Relaxed structures: Im-3m Fe(100) on P4/mmm SrNb4O6(001)

2 cells of Fe(100) on 1 of SrNb4O6(001), with [011] along [100]; the film is strained by +3.1% and +3.1% in the plane and −3.4% along its normal. The learned potential PET-MAD placed the film on the substrate, for up to three pairs of terminations. DFT then relaxed up to 6 Å on each side of the interface, with the rest of the substrate held and the rest of the film rigid, and the same atoms of each slab alone.

The interface (Fe18Nb8O12Sr2), relaxed in r2SCAN+rVV10:
40
Lattice="4.162 0 0 0 4.162 0 0 0 40.32" pbc="T T F"
O 2.052 2.064 6.541
Sr 0.02 0.005 6.892
Nb 2.083 2.08 8.482
O 4.159 2.083 8.481
O 2.088 4.158 8.481
O 2.071 2.074 10.432
Sr 0.006 0.004 10.658
O 2.081 0 12.372
O 0 2.081 12.372
Nb 2.081 2.081 12.55
Nb 2.081 0 14.496
Nb 0 2.081 14.496
O 0 0 14.588
O 2.082 0.001 16.63
O 0 2.082 16.63
Nb 2.081 2.082 16.698
O 0.001 0.002 18.755
Nb 2.082 0.002 18.767
Nb 0.001 2.084 18.767
O 2.083 0.003 20.832
O 0.001 2.084 20.832
Nb 2.083 2.085 20.912
Fe 2.083 0.005 22.81
Fe 0.002 2.087 22.81
Fe 0.002 0.006 24.125
Fe 2.083 2.087 24.084
Fe 2.083 0.007 25.487
Fe 0.002 2.088 25.487
Fe 0.002 0.007 26.86
Fe 2.083 2.088 26.854
Fe 2.083 0.007 28.217
Fe 0.002 2.088 28.217
Fe 0.002 0.007 29.596
Fe 2.083 2.088 29.596
Fe 2.083 0.007 30.975
Fe 0.002 2.088 30.975
Fe 0.002 0.007 32.354
Fe 2.083 2.088 32.354
Fe 2.083 0.007 33.733
Fe 0.002 2.088 33.733

The strained slab of Im-3m Fe(100) alone (Fe18), relaxed in r2SCAN+rVV10:
18
Lattice="4.162 0 0 0 4.162 0 0 0 25.6" pbc="T T F"
Fe 2.088 0.004 7.367
Fe 0.007 2.085 7.367
Fe 0.007 0.004 8.65
Fe 2.088 2.085 8.65
Fe 2.088 0.004 10.05
Fe 0.007 2.085 10.05
Fe 0.007 0.004 11.426
Fe 2.088 2.085 11.426
Fe 2.088 0.004 12.8
Fe 0.007 2.085 12.8
Fe 0.007 0.004 14.179
Fe 2.088 2.085 14.179
Fe 2.088 0.004 15.558
Fe 0.007 2.085 15.558
Fe 0.007 0.004 16.937
Fe 2.088 2.085 16.937
Fe 2.088 0.004 18.316
Fe 0.007 2.085 18.316
